Relaxed structures from a DFT study of interstitial C at the coincidence interface of Si-terminated NiSi2(111) with Ta-terminated WC-type TaN(0001)

They can include metastable forms and reference structures, such as a clean host or a free molecule. Learned potentials proposed many of the starting structures, and made any amorphous part.

A periodic cell (CN36Ni35Si70Ta48), relaxed in r2SCAN with the first 45 atoms held:
190
Lattice="9.52 3.2978 0 -7.616 6.5957 0 0 0 26.9676" pbc="T T T"
Si 3.81 4.396 0.139
N -1.902 5.495 21.661
N 4.791 1.666 21.769
N 1.925 2.19 21.811
N -0.964 2.732 21.757
N 6.663 3.867 21.811
N 0.955 4.912 21.769
N -4.764 6.065 21.757
N -7.614 6.595 21.839
N 5.684 6.611 21.769
N 2.842 7.132 21.811
N 0.023 7.69 21.757
N 3.81 4.396 21.869
Ta -2.245 3.911 23.131
Ta -0.358 5.991 23.131
Ta -3.103 6.585 23.131
Ta 6.404 2.234 23.228
Ta 0.64 3.231 23.228
Ta 4.386 7.724 23.228
Ta -1.256 1.156 23.312
Ta -5.983 7.106 23.312
Ta 1.533 8.225 23.312
Ta 3.572 2.708 23.351
Ta 5.392 5.034 23.351
Ta 2.467 5.447 23.351
Si -1.953 3.098 25.421
Si 5.538 3.337 25.393
Si 2.029 3.43 25.393
Si 3.864 6.422 25.393
Si -7.614 6.595 25.382
Si -3.953 6.738 25.421
Si 0.2 6.65 25.421
Ni -1.902 5.495 25.767
Ni 0.037 2.178 26.053
Ni -5.744 5.476 26.053
Ni 0.002 8.833 26.053
Ni 3.757 2.24 26.371
Ni 5.704 5.428 26.371
Ni 1.97 5.52 26.371
Si -3.798 4.416 26.811
Si -0.019 4.393 26.811
Si -1.889 7.677 26.811
Si 1.878 1.098 26.934
Si 7.633 4.372 26.934
Si 1.92 7.719 26.934
Si -1.918 5.481 1.292
Si -0.016 2.177 1.434
Si -5.728 5.484 1.436
Si -0.01 8.776 1.432
Si 3.782 2.197 1.624
Si 1.906 5.473 1.625
Si 5.681 5.458 1.629
Ni -3.819 4.425 2.225
Ni -0.064 4.357 2.228
Ni -1.882 7.645 2.224
Ni 1.85 1.058 2.298
Ni 7.636 4.354 2.295
Ni 1.886 7.715 2.299
Ni 3.783 4.371 2.453
Si -1.947 3.273 3.038
Si -3.816 6.591 3.036
Si -0.01 6.553 3.037
Si 1.848 3.265 3.072
Si 5.715 3.251 3.058
Si 3.798 6.603 3.06
Si 1.884 9.87 3.116
Si 1.855 1.053 4.625
Si -0.072 4.342 4.578
Si 7.599 4.349 4.617
Si -3.841 4.393 4.574
Si -1.909 7.641 4.572
Si 1.868 7.673 4.624
Si 3.762 4.354 4.702
Ni -1.986 3.246 5.365
Ni 5.69 3.242 5.37
Ni 1.827 3.251 5.395
Ni -0.017 6.524 5.367
Ni -3.825 6.593 5.365
Ni 3.781 6.574 5.374
Ni 1.871 9.854 5.461
Si -0.079 2.179 6.181
Si 3.764 2.177 6.169
Si -1.944 5.443 6.159
Si 5.656 5.44 6.189
Si -5.713 5.457 6.154
Si 1.878 5.45 6.178
Si -0.052 8.722 6.15
Si -1.992 3.246 7.722
Si 5.646 3.229 7.71
Si 1.811 3.263 7.736
Si -3.823 6.545 7.713
Si -0.066 6.503 7.716
Si 3.777 6.536 7.713
Si 1.848 9.831 7.758
Ni -5.702 5.407 8.441
Ni -1.959 5.415 8.448
Ni -0.104 8.706 8.432
Ni -0.093 2.174 8.489
Ni 3.745 2.179 8.483
Ni 1.863 5.436 8.496
Ni 5.62 5.413 8.517
Si 1.839 1.018 9.151
Si 7.539 4.321 9.243
Si 1.839 7.659 9.154
Si -1.991 7.548 9.347
Si -3.763 4.321 9.443
Si 3.722 4.347 9.373
Si -0.103 4.405 9.425
Si -5.69 5.368 10.739
Si -0.106 8.718 10.731
Si 3.702 2.112 10.789
Si -0.04 2.164 10.789
Si 1.837 5.482 10.848
Si 5.612 5.4 10.872
Ni 1.809 0.984 11.382
Ni 1.886 7.74 11.371
Ni 7.601 4.275 11.507
Ni -2.037 7.631 11.665
Ni -3.864 4.188 11.839
Ni 0.077 4.371 11.783
Ni 3.634 4.357 11.762
Si -1.73 3.032 12.338
Si 1.928 9.828 12.328
Si 1.88 3.005 12.447
Si -4.195 6.442 12.372
Si 3.588 6.616 12.438
Si 0.132 6.871 12.353
Si 5.285 3.107 12.466
Si -1.918 5.464 12.459
C 6.704 3.89 13.234
Ta 1.631 0.604 14.416
Ta 1.651 8.189 14.433
Ta 8.235 4.397 14.5
Ta 3.52 2.802 14.578
Ta 0.59 3.331 14.589
Ta -2.27 3.878 14.629
Ta -5.021 4.431 14.57
Ta 5.382 4.981 14.557
Ta 2.542 5.454 14.565
Ta -0.291 5.996 14.624
Ta -3.121 6.652 14.613
Ta -1.221 8.771 14.587
N -7.593 6.589 15.936
N 4.782 1.689 16.046
N 1.903 2.22 15.989
N -0.972 2.741 16.036
N 6.668 3.851 16.011
N 3.815 4.404 16.041
N -4.747 6.088 16.006
N 2.883 7.137 15.982
N 0.039 7.686 16.02
N 0.974 4.942 16.065
N -1.902 5.508 16.071
N 5.703 6.595 16.06
Ta 1.589 0.559 17.422
Ta -1.259 1.095 17.442
Ta 1.607 8.252 17.423
Ta 6.367 2.205 17.463
Ta 3.497 2.757 17.466
Ta 0.638 3.294 17.463
Ta -2.22 3.848 17.471
Ta -5.075 4.409 17.454
Ta 5.399 4.952 17.473
Ta 2.55 5.502 17.469
Ta -0.303 6.051 17.471
Ta -3.169 6.611 17.464
N 4.768 1.667 18.904
N 1.913 2.196 18.904
N -0.945 2.737 18.9
N 6.673 3.855 18.909
N 3.813 4.401 18.924
N 0.97 4.942 18.906
N -1.899 5.502 18.888
N -4.767 6.057 18.89
N -7.606 6.597 18.893
N 5.704 6.595 18.906
N 2.858 7.15 18.903
N 0.022 7.706 18.895
Ta -2.225 3.84 20.318
Ta -0.301 6.046 20.317
Ta -3.174 6.609 20.316
Ta 4.432 7.699 20.348
Ta 1.588 0.554 20.359
Ta -1.266 1.095 20.363
Ta 6.36 2.211 20.351
Ta 3.499 2.756 20.382
Ta 0.645 3.285 20.351
Ta 5.391 4.949 20.384
Ta 2.546 5.491 20.383
Ta 1.597 8.247 20.36

A periodic cell (CN36Ni35Si70Ta48), relaxed in r2SCAN with the first 45 atoms held:
190
Lattice="9.52 3.2978 0 -7.616 6.5957 0 0 0 26.9676" pbc="T T T"
Si 3.81 4.396 0.139
N -1.902 5.495 21.661
N 4.791 1.666 21.769
N 1.925 2.19 21.811
N -0.964 2.732 21.757
N 6.663 3.867 21.811
N 0.955 4.912 21.769
N -4.764 6.065 21.757
N -7.614 6.595 21.839
N 5.684 6.611 21.769
N 2.842 7.132 21.811
N 0.023 7.69 21.757
N 3.81 4.396 21.869
Ta -2.245 3.911 23.131
Ta -0.358 5.991 23.131
Ta -3.103 6.585 23.131
Ta 6.404 2.234 23.228
Ta 0.64 3.231 23.228
Ta 4.386 7.724 23.228
Ta -1.256 1.156 23.312
Ta -5.983 7.106 23.312
Ta 1.533 8.225 23.312
Ta 3.572 2.708 23.351
Ta 5.392 5.034 23.351
Ta 2.467 5.447 23.351
Si -1.953 3.098 25.421
Si 5.538 3.337 25.393
Si 2.029 3.43 25.393
Si 3.864 6.422 25.393
Si -7.614 6.595 25.382
Si -3.953 6.738 25.421
Si 0.2 6.65 25.421
Ni -1.902 5.495 25.767
Ni 0.037 2.178 26.053
Ni -5.744 5.476 26.053
Ni 0.002 8.833 26.053
Ni 3.757 2.24 26.371
Ni 5.704 5.428 26.371
Ni 1.97 5.52 26.371
Si -3.798 4.416 26.811
Si -0.019 4.393 26.811
Si -1.889 7.677 26.811
Si 1.878 1.098 26.934
Si 7.633 4.372 26.934
Si 1.92 7.719 26.934
Si -1.931 5.498 1.295
Si -0.031 2.196 1.435
Si -5.743 5.503 1.437
Si -0.024 8.797 1.434
Si 3.767 2.219 1.627
Si 1.889 5.495 1.623
Si 5.664 5.486 1.626
Ni -3.838 4.449 2.235
Ni -0.081 4.378 2.231
Ni -1.896 7.668 2.225
Ni 1.833 1.081 2.301
Ni 7.613 4.383 2.296
Ni 1.868 7.737 2.298
Ni 3.769 4.402 2.446
Si -1.968 3.303 3.046
Si -3.832 6.621 3.04
Si -0.029 6.578 3.041
Si 1.834 3.294 3.065
Si 5.694 3.278 3.056
Si 9.475 3.303 3.107
Si 3.774 6.629 3.068
Si 1.817 1.098 4.625
Si -3.88 4.443 4.586
Si -0.101 4.384 4.583
Si 7.55 4.403 4.619
Si -1.94 7.682 4.573
Si 1.83 7.718 4.623
Si 3.731 4.407 4.695
Ni -2.025 3.305 5.385
Ni 1.809 3.3 5.379
Ni 5.645 3.284 5.366
Ni 9.429 3.312 5.444
Ni -3.861 6.649 5.373
Ni -0.05 6.565 5.373
Ni 3.736 6.624 5.388
Si -5.763 5.522 6.13
Si -0.099 8.767 6.149
Si -0.101 2.236 6.155
Si 3.725 2.229 6.194
Si -1.984 5.509 6.177
Si 1.837 5.493 6.196
Si 5.612 5.485 6.182
Si -2.044 3.333 7.741
Si 1.792 3.33 7.72
Si 5.585 3.284 7.71
Si 9.398 3.318 7.737
Si -3.886 6.63 7.726
Si -0.117 6.568 7.727
Si 3.717 6.605 7.73
Ni -0.109 2.272 8.44
Ni -5.79 5.508 8.399
Ni -0.168 8.772 8.433
Ni 3.696 2.246 8.531
Ni -2.023 5.514 8.473
Ni 1.812 5.485 8.53
Ni 5.565 5.469 8.504
Si 1.78 7.729 9.14
Si 1.782 1.104 9.169
Si 7.523 4.411 9.159
Si -3.885 4.413 9.353
Si 3.675 4.408 9.41
Si -0.184 4.476 9.441
Si -2.068 7.635 9.444
Si -0.099 2.257 10.749
Si -5.866 5.493 10.694
Si -0.221 8.825 10.74
Si 3.661 2.244 10.893
Si 1.727 5.513 10.892
Si 5.546 5.465 10.854
Ni 1.73 1.077 11.396
Ni 7.556 4.377 11.386
Ni 1.719 7.813 11.357
Ni -4.131 4.297 11.64
Ni -0.098 4.4 11.829
Ni 3.637 4.435 11.842
Ni -2.134 7.827 11.844
Si 9.415 3.321 12.337
Si -1.934 2.994 12.395
Si 1.801 3.154 12.414
Si 5.688 3.444 12.398
Si -2.025 5.551 12.422
Si -4.279 6.532 12.396
Si 3.397 6.708 12.376
Si -0.018 6.993 12.393
C -3.65 3.293 13.272
Ta 1.609 0.589 14.428
Ta 1.623 8.18 14.415
Ta 3.528 2.771 14.519
Ta -4.987 4.416 14.529
Ta 8.251 4.375 14.5
Ta 0.603 3.309 14.613
Ta 5.396 4.937 14.56
Ta 2.559 5.443 14.56
Ta -0.276 5.987 14.627
Ta -3.113 6.661 14.623
Ta -1.253 8.764 14.563
Ta -2.192 3.871 14.7
N -7.595 6.584 15.921
N 4.786 1.678 16.046
N 1.928 2.208 15.984
N 6.675 3.833 16.008
N 3.813 4.39 16.028
N -4.741 6.071 15.999
N 2.891 7.127 15.969
N 0.046 7.681 16.004
N -0.95 2.709 16.062
N -3.802 3.298 16.051
N 0.985 4.93 16.062
N -1.887 5.509 16.093
Ta -5.071 4.401 17.447
Ta 8.265 4.379 17.442
Ta -6.018 7.143 17.421
Ta 1.611 8.242 17.417
Ta 3.503 2.749 17.458
Ta 0.65 3.284 17.47
Ta -2.21 3.841 17.492
Ta 5.404 4.938 17.469
Ta 2.558 5.495 17.463
Ta -0.293 6.044 17.473
Ta -3.165 6.604 17.465
Ta -1.246 8.795 17.456
N 4.771 1.662 18.902
N 1.92 2.189 18.903
N -0.938 2.727 18.906
N 6.677 3.848 18.908
N 3.818 4.394 18.92
N 0.976 4.938 18.907
N -1.893 5.499 18.894
N -4.764 6.051 18.89
N -7.603 6.59 18.891
N 5.705 6.589 18.905
N 2.861 7.144 18.9
N 0.025 7.702 18.891
Ta 6.362 2.208 20.349
Ta -2.223 3.836 20.321
Ta -0.298 6.044 20.318
Ta -3.171 6.607 20.316
Ta 4.434 7.696 20.346
Ta 1.59 0.551 20.358
Ta 3.502 2.752 20.38
Ta 0.648 3.282 20.353
Ta 8.256 4.389 20.364
Ta 5.393 4.946 20.382
Ta 2.548 5.488 20.381
Ta 1.599 8.244 20.358

A periodic cell (CN36Ni35Si70Ta48), relaxed in r2SCAN with the first 45 atoms held:
190
Lattice="9.52 3.2978 0 -7.616 6.5957 0 0 0 26.9676" pbc="T T T"
Si 3.81 4.396 0.139
N -1.902 5.495 21.661
N 4.791 1.666 21.769
N 1.925 2.19 21.811
N -0.964 2.732 21.757
N 6.663 3.867 21.811
N 0.955 4.912 21.769
N -4.764 6.065 21.757
N -7.614 6.595 21.839
N 5.684 6.611 21.769
N 2.842 7.132 21.811
N 0.023 7.69 21.757
N 3.81 4.396 21.869
Ta -2.245 3.911 23.131
Ta -0.358 5.991 23.131
Ta -3.103 6.585 23.131
Ta 6.404 2.234 23.228
Ta 0.64 3.231 23.228
Ta 4.386 7.724 23.228
Ta -1.256 1.156 23.312
Ta -5.983 7.106 23.312
Ta 1.533 8.225 23.312
Ta 3.572 2.708 23.351
Ta 5.392 5.034 23.351
Ta 2.467 5.447 23.351
Si -1.953 3.098 25.421
Si 5.538 3.337 25.393
Si 2.029 3.43 25.393
Si 3.864 6.422 25.393
Si -7.614 6.595 25.382
Si -3.953 6.738 25.421
Si 0.2 6.65 25.421
Ni -1.902 5.495 25.767
Ni 0.037 2.178 26.053
Ni -5.744 5.476 26.053
Ni 0.002 8.833 26.053
Ni 3.757 2.24 26.371
Ni 5.704 5.428 26.371
Ni 1.97 5.52 26.371
Si -3.798 4.416 26.811
Si -0.019 4.393 26.811
Si -1.889 7.677 26.811
Si 1.878 1.098 26.934
Si 7.633 4.372 26.934
Si 1.92 7.719 26.934
Si -1.918 5.478 1.288
Si -0.017 2.174 1.43
Si -5.729 5.478 1.431
Si -0.012 8.775 1.429
Si 3.778 2.193 1.621
Si 1.909 5.471 1.622
Si 5.683 5.45 1.623
Ni -3.819 4.413 2.209
Ni -0.062 4.357 2.216
Ni -1.887 7.645 2.211
Ni 1.845 1.05 2.294
Ni 7.637 4.353 2.296
Ni 1.884 7.713 2.294
Ni 3.788 4.366 2.449
Si -1.943 3.274 3.024
Si -3.817 6.578 3.01
Si -0.017 6.553 3.02
Si 3.795 6.6 3.046
Si 5.718 3.245 3.053
Si 1.848 3.26 3.054
Si 1.88 9.864 3.117
Si 1.848 1.035 4.615
Si -0.066 4.34 4.56
Si 7.596 4.348 4.616
Si -3.846 4.374 4.551
Si -1.92 7.635 4.553
Si 1.857 7.669 4.614
Si 3.765 4.343 4.694
Ni -1.975 3.257 5.348
Ni -0.037 6.526 5.339
Ni -3.831 6.56 5.323
Ni 1.831 3.235 5.367
Ni 5.694 3.229 5.37
Ni 3.767 6.568 5.357
Ni 1.856 9.844 5.467
Si 3.764 2.139 6.121
Si -5.719 5.448 6.137
Si 1.855 5.442 6.128
Si 5.663 5.444 6.136
Si -0.077 2.174 6.161
Si -1.95 5.448 6.16
Si -0.057 8.703 6.166
Si 1.818 3.236 7.697
Si 5.652 3.202 7.703
Si -1.979 3.267 7.699
Si -3.836 6.509 7.671
Si -0.085 6.511 7.69
Si 3.76 6.528 7.686
Si 1.84 9.821 7.763
Ni 3.746 2.108 8.408
Ni -5.714 5.394 8.425
Ni 1.827 5.424 8.419
Ni 5.639 5.428 8.434
Ni -0.082 2.188 8.464
Ni -1.967 5.438 8.468
Ni -0.102 8.689 8.472
Si 1.832 1.005 9.137
Si 3.723 4.308 9.143
Si 7.54 4.329 9.187
Si 1.847 7.618 9.167
Si -3.774 4.333 9.419
Si -0.125 4.404 9.425
Si -2.009 7.552 9.433
Si 3.688 2.006 10.743
Si -5.738 5.329 10.733
Si -0.083 2.17 10.765
Si 1.788 5.424 10.759
Si 5.622 5.404 10.754
Si -0.131 8.704 10.785
Ni 3.637 4.189 11.348
Ni 1.729 0.928 11.366
Ni 7.537 4.272 11.442
Ni 1.884 7.634 11.408
Ni -3.905 4.17 11.82
Ni 0.023 4.373 11.821
Ni -2.085 7.751 11.87
Si 1.827 2.982 12.336
Si 1.808 9.791 12.336
Si -1.765 2.937 12.4
Si 5.553 3.444 12.446
Si -4.266 6.429 12.401
Si 3.672 6.391 12.386
Si 0.08 6.875 12.379
Si -1.975 5.449 12.466
C 3.962 4.539 13.226
Ta 1.608 0.603 14.414
Ta 8.229 4.396 14.469
Ta 1.608 8.195 14.465
Ta 3.527 2.805 14.566
Ta 0.604 3.34 14.569
Ta -2.263 3.872 14.636
Ta -5.029 4.433 14.568
Ta 2.567 5.497 14.631
Ta -0.297 5.984 14.633
Ta -3.129 6.65 14.613
Ta -1.256 8.754 14.565
Ta 5.446 4.985 14.653
N -7.602 6.599 15.923
N 4.783 1.681 16.05
N 1.915 2.227 15.979
N -0.96 2.735 16.024
N 6.671 3.83 16.024
N -4.759 6.085 16.005
N 2.888 7.15 16.017
N 0.037 7.687 16.024
N -3.816 3.32 16.083
N 3.828 4.411 16.052
N 0.975 4.938 16.075
N -1.901 5.511 16.08
Ta 1.591 0.562 17.42
Ta -1.258 1.096 17.435
Ta 1.603 8.254 17.435
Ta 3.497 2.756 17.47
Ta 0.642 3.295 17.458
Ta -2.216 3.85 17.478
Ta -5.075 4.415 17.463
Ta 5.407 4.951 17.497
Ta 2.551 5.504 17.489
Ta -0.302 6.051 17.476
Ta -3.17 6.613 17.467
Ta -1.25 8.8 17.461
N 0.009 0.005 18.892
N 4.769 1.666 18.906
N 1.913 2.196 18.904
N -0.942 2.736 18.898
N 6.678 3.853 18.914
N 3.814 4.399 18.933
N 0.968 4.941 18.912
N -1.899 5.503 18.891
N -4.768 6.061 18.894
N 5.706 6.6 18.914
N 2.858 7.154 18.913
N 0.02 7.708 18.898
Ta -2.224 3.84 20.32
Ta -0.301 6.046 20.32
Ta -3.173 6.61 20.317
Ta 1.588 0.555 20.359
Ta -1.265 1.095 20.363
Ta 6.361 2.211 20.353
Ta 3.5 2.755 20.384
Ta 0.645 3.285 20.351
Ta 5.392 4.949 20.39
Ta 2.546 5.491 20.389
Ta 4.433 7.701 20.353
Ta 1.596 8.249 20.363

A periodic cell (CN36Ni35Si70Ta48), relaxed in r2SCAN with the first 45 atoms held:
190
Lattice="9.52 3.2978 0 -7.616 6.5957 0 0 0 26.9676" pbc="T T T"
Si 3.81 4.396 0.139
N -1.902 5.495 21.661
N 4.791 1.666 21.769
N 1.925 2.19 21.811
N -0.964 2.732 21.757
N 6.663 3.867 21.811
N 0.955 4.912 21.769
N -4.764 6.065 21.757
N -7.614 6.595 21.839
N 5.684 6.611 21.769
N 2.842 7.132 21.811
N 0.023 7.69 21.757
N 3.81 4.396 21.869
Ta -2.245 3.911 23.131
Ta -0.358 5.991 23.131
Ta -3.103 6.585 23.131
Ta 6.404 2.234 23.228
Ta 0.64 3.231 23.228
Ta 4.386 7.724 23.228
Ta -1.256 1.156 23.312
Ta -5.983 7.106 23.312
Ta 1.533 8.225 23.312
Ta 3.572 2.708 23.351
Ta 5.392 5.034 23.351
Ta 2.467 5.447 23.351
Si -1.953 3.098 25.421
Si 5.538 3.337 25.393
Si 2.029 3.43 25.393
Si 3.864 6.422 25.393
Si -7.614 6.595 25.382
Si -3.953 6.738 25.421
Si 0.2 6.65 25.421
Ni -1.902 5.495 25.767
Ni 0.037 2.178 26.053
Ni -5.744 5.476 26.053
Ni 0.002 8.833 26.053
Ni 3.757 2.24 26.371
Ni 5.704 5.428 26.371
Ni 1.97 5.52 26.371
Si -3.798 4.416 26.811
Si -0.019 4.393 26.811
Si -1.889 7.677 26.811
Si 1.878 1.098 26.934
Si 7.633 4.372 26.934
Si 1.92 7.719 26.934
Si -1.929 5.498 1.295
Si -0.027 2.199 1.436
Si -5.741 5.505 1.436
Si -0.022 8.798 1.433
Si 3.772 2.22 1.627
Si 1.895 5.496 1.622
Si 5.667 5.489 1.625
Ni -0.075 4.383 2.231
Ni -3.839 4.451 2.236
Ni -1.891 7.667 2.225
Ni 1.837 1.083 2.304
Ni 7.615 4.386 2.292
Ni 1.871 7.739 2.29
Ni 3.776 4.403 2.445
Si -1.962 3.308 3.038
Si -3.826 6.622 3.042
Si -0.022 6.581 3.045
Si 1.841 3.298 3.065
Si 5.7 3.277 3.055
Si 9.476 3.303 3.102
Si 3.773 6.63 3.067
Si 1.824 1.101 4.628
Si -3.876 4.446 4.588
Si -0.088 4.392 4.582
Si 7.557 4.408 4.614
Si -1.93 7.681 4.574
Si 1.836 7.722 4.615
Si 3.741 4.407 4.693
Ni -2.012 3.315 5.371
Ni 1.823 3.306 5.378
Ni 5.657 3.28 5.363
Ni 9.43 3.313 5.434
Ni -0.036 6.574 5.379
Ni 3.734 6.624 5.387
Ni -3.85 6.65 5.379
Si -0.091 2.238 6.145
Si -5.762 5.527 6.12
Si 3.733 2.231 6.196
Si -1.967 5.514 6.178
Si 1.839 5.491 6.216
Si 5.624 5.49 6.152
Si -0.09 8.772 6.167
Si -2.022 3.343 7.723
Si 1.791 3.327 7.723
Si 5.59 3.285 7.703
Si 9.397 3.319 7.73
Si -3.88 6.629 7.731
Si -0.104 6.577 7.74
Si 3.7 6.609 7.725
Ni -0.102 2.264 8.42
Ni -5.799 5.515 8.383
Ni 3.702 2.241 8.532
Ni -2.003 5.517 8.474
Ni 5.569 5.487 8.45
Ni -0.17 8.787 8.465
Ni 1.802 5.474 8.57
Si 1.772 1.109 9.176
Si 7.528 4.437 9.152
Si 1.783 7.729 9.152
Si -3.883 4.434 9.302
Si 3.668 4.391 9.394
Si -0.193 4.445 9.507
Si -2.058 7.629 9.463
Si -5.864 5.492 10.677
Si 5.517 5.473 10.715
Si -0.116 2.252 10.772
Si -0.218 8.797 10.774
Si 3.695 2.213 10.899
Si 1.754 5.482 10.953
Ni 1.734 1.079 11.402
Ni 7.559 4.354 11.363
Ni 1.744 7.781 11.375
Ni -4.067 4.338 11.575
Ni 3.714 4.432 11.818
Ni -2.122 7.793 11.883
Ni -0.01 4.318 11.97
Si 9.438 3.289 12.317
Si 1.932 3.128 12.423
Si 5.744 3.46 12.448
Si -2.081 5.456 12.374
Si -4.289 6.513 12.397
Si 3.485 6.726 12.403
Si -0.013 6.959 12.395
Si -2.74 2.741 12.606
C -0.98 3.018 13.205
Ta 1.623 0.581 14.429
Ta 8.233 4.39 14.444
Ta 1.623 8.18 14.422
Ta 3.56 2.775 14.545
Ta -5.024 4.431 14.535
Ta 0.589 3.3 14.59
Ta 5.389 4.948 14.585
Ta 2.575 5.432 14.562
Ta -0.28 5.984 14.631
Ta -3.113 6.649 14.614
Ta -1.241 8.738 14.575
Ta -2.235 3.906 14.711
N -7.61 6.591 15.907
N 1.932 2.199 15.989
N -0.954 2.73 16.047
N 6.668 3.834 15.997
N 3.804 4.381 16.046
N -4.751 6.072 15.994
N 2.892 7.127 15.97
N 0.048 7.67 16.01
N 4.784 1.666 16.056
N 0.984 4.933 16.067
N -1.891 5.509 16.099
N 5.715 6.586 16.068
Ta -5.072 4.4 17.447
Ta 8.264 4.381 17.431
Ta -6.022 7.146 17.417
Ta 1.609 8.244 17.417
Ta 3.499 2.746 17.465
Ta 0.649 3.285 17.466
Ta -2.215 3.841 17.495
Ta 5.404 4.939 17.471
Ta 2.555 5.494 17.468
Ta -0.291 6.045 17.474
Ta -3.166 6.605 17.471
Ta -1.247 8.794 17.457
N 4.771 1.662 18.904
N 1.918 2.189 18.905
N -0.939 2.727 18.901
N 6.677 3.849 18.907
N 3.817 4.394 18.924
N 0.975 4.937 18.909
N -1.894 5.5 18.896
N -4.767 6.051 18.89
N -7.606 6.591 18.888
N 5.703 6.588 18.908
N 2.861 7.145 18.9
N 0.025 7.702 18.894
Ta 6.362 2.208 20.349
Ta -2.223 3.836 20.322
Ta -0.298 6.044 20.319
Ta -3.172 6.606 20.317
Ta 4.433 7.696 20.347
Ta 1.589 0.551 20.357
Ta 3.501 2.752 20.382
Ta 0.647 3.281 20.352
Ta 8.256 4.389 20.361
Ta 5.392 4.946 20.384
Ta 2.548 5.488 20.382
Ta 1.598 8.245 20.358
